Relaxed structures from a DFT study of one added water molecule (whole or as two hydroxyls) in amorphous In-Zn oxide (In:Zn = 1:5)

They can include metastable forms and reference structures, such as a clean host or a free molecule. Learned potentials proposed many of the starting structures, and made any amorphous part.

A periodic cell (H2In12O79Zn60), relaxed in r2SCAN:
153
Lattice="12.3083 0 0 0 12.3083 0 0 0 12.3083" pbc="T T T"
O 0.487 0.257 0.102
O 2.829 4.875 0.059
Zn 7.483 6.196 0.053
O 1.584 9.68 0.05
Zn 8.562 11.088 0.198
Zn 6.014 12.259 0.217
O 9.526 5.487 0.371
Zn 6.344 2.781 0.594
Zn 9.381 1.921 0.801
O 0.471 6.763 0.903
O 3.101 1.364 1.038
H 11.439 3.43 1.02
O 3.38 8.048 1.021
Zn 11.262 11.711 0.959
Zn 3.243 10.007 1.193
Zn 3.134 3.264 1.272
O 4.945 3.911 1.27
O 4.965 10.901 1.335
In 0.347 8.772 1.531
In 2.366 6.227 1.578
O 7.989 2.9 1.718
Zn 5.189 7.446 1.692
O 10.499 8.088 1.705
Zn 1.494 0.423 1.752
O 11.692 3.813 1.933
In 11.067 5.96 1.893
O 6.019 1.037 1.983
Zn 8.448 4.673 1.958
O 10.396 0.833 2.062
O 6.937 5.99 2.086
O 8.38 10.693 2.118
H 0.956 4.03 2.175
Zn 6.523 10.334 2.341
O 11.843 10.462 2.347
O 1.887 4.236 2.508
O 2.578 11.258 2.59
In 4.326 0.152 2.724
Zn 5.427 4.866 2.864
O 6.299 8.491 2.926
Zn 9.897 9.543 2.901
O 4.037 6.246 2.95
Zn 11.442 2.205 3.057
Zn 7.961 7.271 3.155
Zn 9.104 12.202 3.151
Zn 6.954 2.178 3.251
O 9.377 5.707 3.255
O 1.464 8.284 3.318
O 0.564 0.924 3.44
O 12.107 5.788 3.838
Zn 2.152 10.023 4.042
Zn 12.023 11.463 4.001
O 5.82 3.483 4.177
O 8.133 1.067 4.305
Zn 3.136 7.296 4.277
O 10.178 11.03 4.321
O 5.722 11.185 4.302
Zn 1.366 4.665 4.373
O 8.866 8.476 4.421
Zn 10.52 4.913 4.618
Zn 5.612 9.162 4.588
O 3.674 0.893 4.734
Zn 0.375 7.389 4.726
O 10.847 2.962 4.782
O 3.639 9.061 4.866
In 1.64 1.01 5.27
O 1.207 11.198 5.307
O 2.046 6.186 5.43
Zn 7.153 12.131 5.39
Zn 9.272 2.112 5.462
Zn 4.667 2.441 5.498
O 1.512 3.117 5.459
Zn 6.38 4.394 5.822
Zn 8.533 7.199 5.808
O 11.818 8.677 5.838
Zn 4.582 11.797 5.828
In 9.85 9.794 5.945
O 10.074 5.96 6.169
Zn 12.132 2.909 6.339
O 8.017 3.402 6.266
O 5.868 1.09 6.428
O 5.799 8.64 6.44
O 7.222 5.983 6.489
O 4.53 4.034 6.648
O 8.052 10.914 6.587
Zn 3.807 8.861 6.799
Zn 2.948 5.225 6.88
Zn 0.574 10.063 6.856
Zn 11.057 7.386 7.12
O 9.287 1.31 7.248
O 11.146 11.014 7.202
O 0.84 1.265 7.301
Zn 5.878 6.981 7.419
O 9.292 8.25 7.42
In 8.978 4.761 7.47
Zn 6.584 10.022 7.525
Zn 7.369 1.942 7.561
O 10.982 3.779 7.63
O 4.677 11.006 7.613
O 3.765 6.95 7.687
O 2.216 9.429 7.789
Zn 9.397 11.804 7.785
O 0.138 6.851 8.231
Zn 5.101 0.528 8.32
O 1.838 4.308 8.314
Zn 12.282 4.937 8.398
Zn 1.901 7.613 8.415
Zn 12.242 12.206 8.431
Zn 1.95 2.32 8.526
Zn 10.333 2.247 8.578
Zn 4.693 3.623 8.608
O 6.616 3.4 8.768
O 3.837 1.845 8.916
O 6.884 0.562 9.057
O 7.187 9.429 9.245
Zn 3.371 10.388 9.154
O 6.429 6.821 9.284
O 9.016 5.603 9.381
In 8.642 7.786 9.398
Zn 4.385 6.833 9.612
O 0.338 10.733 9.607
O 9.435 11.398 9.649
O 11.459 1.177 9.715
Zn 7.02 5.022 9.765
Zn 7.506 11.268 9.909
O 9.036 2.73 10.005
O 4.154 4.934 9.995
O 4.156 8.774 10.18
Zn 10.914 10.208 10.197
Zn 7.119 2.138 10.306
O 1.83 6.995 10.325
Zn 12.11 7.027 10.291
O 12.026 5.025 10.403
O 10.613 8.212 10.367
In 1.989 4.767 10.483
Zn 9.735 0.813 10.609
O 1.796 2.554 10.617
O 3.109 11.681 10.552
In 10.054 4.355 10.985
In 6.146 8.734 11.015
In 3.501 1.334 11.09
Zn 1.291 11.222 11.182
Zn 0.098 1.87 11.317
O 5.572 1.58 11.493
O 8.107 7.892 11.511
Zn 2.711 8.283 11.478
O 6.869 4.429 11.597
O 6.814 10.675 11.662
Zn 4.888 5.054 11.898
O 8.376 0.681 11.974
O 10.871 2.751 12.119
O 5.575 6.98 12.113
O 10.333 10.418 12.13
Zn 9.837 8.433 12.228

A periodic cell (H2In12O79Zn60), relaxed in HSE06:
153
Lattice="12.3083 0 0 0 12.3083 0 0 0 12.3083" pbc="T T T"
O 2.822 4.873 0.045
Zn 7.467 6.206 0.042
O 0.484 0.255 0.105
O 1.584 9.674 0.062
Zn 8.551 11.103 0.21
Zn 5.988 12.251 0.217
O 9.544 5.486 0.36
Zn 6.326 2.773 0.607
Zn 9.373 1.919 0.805
O 0.481 6.765 0.936
O 3.099 1.365 1.031
H 11.432 3.433 1.024
O 3.374 8.045 1.028
Zn 11.265 11.703 0.962
Zn 3.244 10.006 1.199
Zn 3.128 3.265 1.267
O 4.934 3.915 1.265
O 4.968 10.903 1.35
In 0.358 8.767 1.543
In 2.377 6.216 1.554
O 7.981 2.905 1.719
Zn 5.189 7.445 1.694
O 10.512 8.086 1.693
Zn 1.5 0.425 1.751
O 11.686 3.814 1.927
Zn 8.451 4.683 1.925
In 11.07 5.963 1.893
O 6.001 1.04 1.998
O 10.391 0.831 2.061
O 6.937 5.994 2.073
O 8.378 10.695 2.124
H 0.95 4.04 2.163
O 11.847 10.451 2.344
Zn 6.524 10.332 2.363
O 1.876 4.241 2.49
O 2.589 11.264 2.595
In 4.324 0.149 2.725
Zn 5.429 4.864 2.855
O 4.026 6.239 2.934
O 6.295 8.488 2.938
Zn 9.903 9.541 2.897
Zn 11.44 2.206 3.057
Zn 7.965 7.269 3.147
O 9.38 5.707 3.235
Zn 9.117 12.195 3.162
Zn 6.961 2.176 3.253
O 1.46 8.303 3.329
O 0.563 0.923 3.441
O 12.102 5.788 3.834
Zn 12.028 11.461 3.993
Zn 2.165 10.03 4.05
O 5.832 3.493 4.182
O 8.136 1.063 4.309
Zn 3.123 7.296 4.253
O 10.187 11.019 4.325
O 5.723 11.183 4.313
Zn 1.366 4.664 4.359
O 8.874 8.471 4.422
Zn 10.514 4.918 4.605
Zn 5.606 9.163 4.6
O 3.668 0.895 4.732
Zn 0.379 7.385 4.72
O 10.832 2.962 4.779
O 3.639 9.049 4.871
In 1.64 1.012 5.259
O 1.211 11.207 5.303
O 1.498 3.106 5.437
O 2.054 6.178 5.417
Zn 7.158 12.131 5.396
Zn 9.26 2.117 5.474
Zn 4.676 2.442 5.488
Zn 6.386 4.388 5.84
Zn 8.55 7.206 5.822
O 11.815 8.67 5.837
Zn 4.586 11.809 5.832
In 9.856 9.79 5.943
O 10.085 5.963 6.166
Zn 12.123 2.895 6.327
O 8.026 3.413 6.297
O 5.871 1.091 6.43
O 7.228 5.988 6.478
O 5.794 8.642 6.452
O 8.06 10.903 6.583
O 4.533 4.028 6.652
Zn 3.8 8.841 6.801
Zn 0.574 10.061 6.841
Zn 2.954 5.226 6.877
Zn 11.06 7.393 7.125
O 11.143 11.007 7.199
O 0.845 1.263 7.286
O 9.285 1.31 7.256
Zn 5.892 6.982 7.418
O 9.297 8.254 7.43
In 8.999 4.779 7.461
Zn 6.588 10.02 7.53
Zn 7.373 1.945 7.579
O 10.989 3.786 7.622
O 4.678 11.015 7.617
O 3.762 6.946 7.693
O 2.215 9.428 7.793
Zn 9.396 11.801 7.778
O 0.139 6.848 8.234
Zn 5.109 0.531 8.323
O 1.842 4.306 8.319
Zn 12.289 4.933 8.407
Zn 1.901 7.617 8.429
Zn 12.226 12.213 8.431
Zn 1.948 2.316 8.524
Zn 10.325 2.266 8.576
Zn 4.685 3.613 8.616
O 6.602 3.385 8.785
O 3.831 1.835 8.922
O 6.885 0.553 9.065
Zn 3.382 10.391 9.153
O 6.435 6.813 9.28
O 7.196 9.424 9.25
O 9.019 5.604 9.367
In 8.643 7.78 9.401
Zn 4.398 6.832 9.609
O 0.328 10.747 9.614
O 9.436 11.413 9.647
O 11.457 1.195 9.705
Zn 7.035 5.009 9.76
Zn 7.517 11.264 9.926
O 9.037 2.749 10.006
O 4.148 4.936 9.995
O 4.165 8.775 10.186
Zn 10.905 10.212 10.198
Zn 7.112 2.125 10.313
O 1.829 6.99 10.332
Zn 12.105 7.019 10.28
O 12.024 5.019 10.405
O 10.607 8.211 10.359
In 1.997 4.766 10.475
Zn 9.731 0.828 10.599
O 1.801 2.556 10.622
O 3.107 11.686 10.556
In 10.063 4.35 10.99
In 6.154 8.735 11.006
In 3.49 1.33 11.086
Zn 1.291 11.215 11.187
Zn 0.095 1.865 11.316
O 5.551 1.574 11.501
O 8.105 7.89 11.5
Zn 2.715 8.282 11.482
O 6.866 4.437 11.598
O 6.806 10.668 11.668
Zn 4.893 5.055 11.891
O 8.37 0.69 11.966
O 10.864 2.748 12.117
O 5.567 7 12.105
O 10.316 10.423 12.13
Zn 9.839 8.437 12.219

A periodic cell (H2In12O79Zn60), relaxed in r2SCAN:
153
Lattice="12.3083 0 0 0 12.3083 0 0 0 12.3083" pbc="T T T"
O 0.428 0.246 0.082
O 2.825 4.949 0.059
Zn 7.471 6.258 0.135
Zn 6.136 0.019 0.244
Zn 8.565 11.016 0.224
O 9.556 5.602 0.292
Zn 6.353 2.917 0.502
Zn 9.415 1.915 0.805
H 11.872 3.026 0.934
O 3.085 1.453 1.042
O 0.394 6.918 0.963
O 3.151 8.104 1.048
Zn 3.259 10.197 0.97
Zn 11.27 11.631 0.983
O 4.992 4.013 1.288
O 4.939 10.983 1.28
Zn 3.186 3.365 1.361
O 7.93 2.849 1.616
In 0.744 8.888 1.568
Zn 1.359 0.695 1.742
O 0.261 2.815 1.69
In 2.323 6.197 1.655
Zn 5.001 7.673 1.709
Zn 8.562 4.601 1.872
In 11.039 6.066 1.889
O 9.826 7.874 1.893
H 0.885 3.577 2.004
O 10.402 0.779 2.051
O 6.019 0.961 2.054
O 8.353 10.709 2.148
O 7.241 5.958 2.243
O 11.78 10.273 2.347
Zn 6.461 10.553 2.443
O 2.49 11.275 2.493
In 4.183 0.261 2.599
O 1.998 4.343 2.564
O 10.207 4.353 2.761
O 6.255 8.616 2.828
Zn 5.543 4.992 2.857
Zn 7.984 7.642 2.853
Zn 9.916 9.566 2.908
O 4.136 6.361 2.955
Zn 11.377 2.133 3.139
Zn 6.959 2.192 3.209
Zn 9.11 12.197 3.173
O 1.565 8.324 3.421
O 0.524 0.797 3.527
O 12.127 5.865 3.806
Zn 12.07 11.343 4.016
O 5.822 3.506 4.139
Zn 2.313 10.098 4.051
O 8.149 1.094 4.303
Zn 3.193 7.305 4.335
O 10.201 11.007 4.326
Zn 1.413 4.646 4.351
O 5.826 11.127 4.357
O 8.773 8.5 4.463
Zn 10.665 4.757 4.581
Zn 5.722 9.117 4.612
O 3.674 0.877 4.681
Zn 0.427 7.412 4.751
O 10.964 2.792 4.918
O 3.736 9.086 4.888
In 1.643 0.984 5.286
O 1.269 11.149 5.341
Zn 4.662 2.44 5.444
O 2.058 6.185 5.437
Zn 7.194 12.148 5.402
Zn 9.297 2.08 5.501
O 1.566 3.112 5.488
Zn 6.381 4.366 5.796
Zn 8.417 7.194 5.76
O 11.803 8.669 5.843
Zn 4.607 11.781 5.767
O 10.008 5.908 5.961
In 9.835 9.767 5.955
O 8.022 3.382 6.252
O 5.852 1.089 6.413
Zn 12.211 2.866 6.439
O 7.203 5.943 6.515
O 5.853 8.601 6.46
O 4.54 4.011 6.644
O 8.075 10.918 6.61
Zn 3.846 8.896 6.819
Zn 2.952 5.185 6.862
Zn 0.571 10.044 6.871
Zn 11.02 7.282 7.001
O 11.143 11.02 7.175
O 0.878 1.244 7.335
O 9.256 1.305 7.306
In 8.983 4.783 7.406
Zn 5.866 6.949 7.441
O 9.284 8.163 7.395
Zn 7.341 1.943 7.545
Zn 6.596 10.024 7.519
O 10.973 3.794 7.639
O 4.673 10.986 7.578
O 3.759 6.944 7.666
O 2.222 9.413 7.803
Zn 9.412 11.793 7.812
O 0.094 6.836 8.179
Zn 5.086 0.509 8.291
O 1.845 4.297 8.318
Zn 1.874 7.579 8.345
Zn 12.293 4.925 8.408
Zn 12.199 12.211 8.419
Zn 1.985 2.31 8.547
Zn 10.275 2.292 8.612
Zn 4.714 3.637 8.609
O 6.634 3.397 8.782
O 3.87 1.858 8.931
O 6.865 0.541 9.053
O 7.191 9.425 9.237
Zn 3.365 10.388 9.155
O 9.024 5.588 9.336
O 6.404 6.822 9.311
In 8.637 7.773 9.39
Zn 4.358 6.839 9.582
O 0.296 10.729 9.581
O 11.432 1.196 9.709
O 9.45 11.361 9.675
Zn 7.048 5.029 9.765
Zn 7.512 11.258 9.913
O 4.153 4.946 10
O 9.034 2.717 10.1
Zn 12.095 7.029 10.248
O 4.158 8.773 10.185
Zn 7.126 2.107 10.278
O 1.808 6.995 10.275
Zn 10.912 10.157 10.253
O 12.046 5.027 10.405
O 10.59 8.174 10.409
In 1.997 4.765 10.487
O 3.117 11.724 10.525
Zn 9.734 0.773 10.622
O 1.8 2.549 10.623
In 10.072 4.381 10.995
In 6.144 8.747 11.017
In 3.534 1.371 11.094
Zn 1.265 11.334 11.095
Zn 0.078 1.877 11.298
Zn 2.686 8.265 11.431
O 5.599 1.626 11.51
O 8.065 7.891 11.48
O 6.848 4.557 11.614
O 6.814 10.687 11.662
Zn 4.862 5.166 11.918
O 8.411 0.621 12.007
O 10.912 2.837 12.192
O 1.639 9.783 12.212
O 10.331 10.301 12.191
O 5.547 7.073 12.251
Zn 9.796 8.337 12.28

A periodic cell (H2In12O79Zn60), relaxed in HSE06:
153
Lattice="12.3083 0 0 0 12.3083 0 0 0 12.3083" pbc="T T T"
O 2.813 4.952 0.043
O 0.425 0.24 0.086
Zn 7.451 6.262 0.119
Zn 6.113 0.015 0.239
Zn 8.555 11.032 0.234
O 9.568 5.605 0.273
Zn 6.33 2.902 0.523
Zn 9.406 1.91 0.81
H 11.855 3.028 0.947
O 3.079 1.452 1.042
O 0.392 6.926 0.994
Zn 3.272 10.187 0.996
Zn 11.269 11.618 0.981
O 3.147 8.099 1.057
Zn 3.165 3.368 1.35
O 4.971 4.012 1.281
O 4.944 10.996 1.295
O 7.926 2.855 1.616
In 2.322 6.189 1.632
In 0.761 8.885 1.577
Zn 1.369 0.669 1.737
O 0.231 2.833 1.704
Zn 5.008 7.65 1.706
Zn 8.549 4.615 1.832
In 11.03 6.089 1.898
O 9.814 7.876 1.882
O 10.398 0.77 2.049
H 0.86 3.587 2.002
O 5.998 0.987 2.053
O 7.221 5.971 2.216
O 8.347 10.714 2.154
O 11.787 10.258 2.339
O 1.977 4.353 2.541
Zn 6.457 10.545 2.46
O 2.511 11.279 2.506
In 4.181 0.275 2.591
O 10.163 4.433 2.771
Zn 5.538 4.982 2.848
Zn 7.976 7.644 2.849
O 6.245 8.612 2.837
O 4.12 6.348 2.937
Zn 9.914 9.562 2.904
Zn 11.393 2.096 3.15
Zn 6.971 2.19 3.213
Zn 9.121 12.188 3.184
O 1.565 8.343 3.427
O 0.537 0.779 3.525
O 12.129 5.868 3.808
Zn 12.079 11.325 4.011
O 5.836 3.513 4.146
Zn 2.327 10.1 4.062
O 8.156 1.089 4.308
Zn 1.419 4.647 4.338
Zn 3.188 7.305 4.313
O 10.212 10.993 4.328
O 5.835 11.125 4.372
O 8.786 8.492 4.461
Zn 10.669 4.768 4.58
Zn 5.715 9.124 4.623
O 3.673 0.878 4.678
Zn 0.438 7.408 4.748
O 10.95 2.796 4.9
O 3.738 9.073 4.896
In 1.649 0.979 5.277
O 1.276 11.155 5.34
Zn 4.672 2.442 5.437
O 2.073 6.177 5.428
Zn 7.202 12.148 5.411
Zn 9.29 2.086 5.512
O 1.552 3.093 5.457
Zn 6.39 4.361 5.813
Zn 8.445 7.195 5.773
O 11.803 8.663 5.842
Zn 4.619 11.794 5.769
O 10.024 5.913 5.978
In 9.842 9.764 5.952
O 8.034 3.391 6.28
O 5.858 1.091 6.416
Zn 12.204 2.848 6.42
O 7.214 5.945 6.504
O 5.854 8.601 6.468
O 4.545 4.008 6.648
O 8.087 10.908 6.607
Zn 3.846 8.882 6.824
Zn 2.963 5.193 6.864
Zn 0.573 10.041 6.861
Zn 11.024 7.299 7.018
O 11.143 11.012 7.172
O 0.884 1.24 7.32
O 9.26 1.306 7.312
In 9 4.796 7.401
Zn 5.882 6.949 7.436
O 9.288 8.174 7.405
Zn 6.605 10.019 7.522
Zn 7.35 1.946 7.564
O 10.982 3.796 7.625
O 4.677 10.994 7.582
O 3.761 6.945 7.675
O 2.224 9.415 7.807
Zn 9.414 11.79 7.805
O 0.101 6.833 8.183
Zn 5.098 0.512 8.293
O 1.848 4.295 8.318
Zn 12.298 4.922 8.41
Zn 1.878 7.588 8.367
Zn 12.188 12.215 8.423
Zn 1.984 2.308 8.542
Zn 10.277 2.307 8.61
Zn 4.71 3.628 8.615
O 6.625 3.388 8.796
O 3.865 1.849 8.931
O 6.871 0.536 9.062
O 7.199 9.421 9.242
Zn 3.379 10.393 9.153
O 9.027 5.589 9.322
O 6.41 6.812 9.303
In 8.634 7.766 9.389
Zn 4.376 6.838 9.581
O 0.285 10.74 9.592
O 11.434 1.212 9.704
O 9.451 11.374 9.672
Zn 7.062 5.018 9.767
Zn 7.522 11.254 9.928
O 4.146 4.947 9.998
O 9.039 2.736 10.096
Zn 12.087 7.019 10.237
O 4.165 8.776 10.191
Zn 7.121 2.102 10.285
O 1.805 6.993 10.286
Zn 10.901 10.158 10.252
O 12.045 5.019 10.402
O 10.581 8.171 10.399
In 2.002 4.767 10.475
O 3.114 11.733 10.524
Zn 9.729 0.787 10.608
O 1.808 2.552 10.627
In 10.084 4.375 11.001
In 6.149 8.75 11.007
In 3.527 1.369 11.083
Zn 1.27 11.32 11.102
Zn 0.078 1.876 11.302
Zn 2.693 8.265 11.436
O 5.578 1.621 11.512
O 8.055 7.885 11.465
O 6.839 4.551 11.616
O 6.807 10.678 11.666
Zn 4.862 5.159 11.911
O 8.405 0.629 11.996
O 10.905 2.831 12.191
O 5.532 7.086 12.23
O 1.651 9.781 12.233
O 10.312 10.302 12.19
Zn 9.783 8.338 12.268
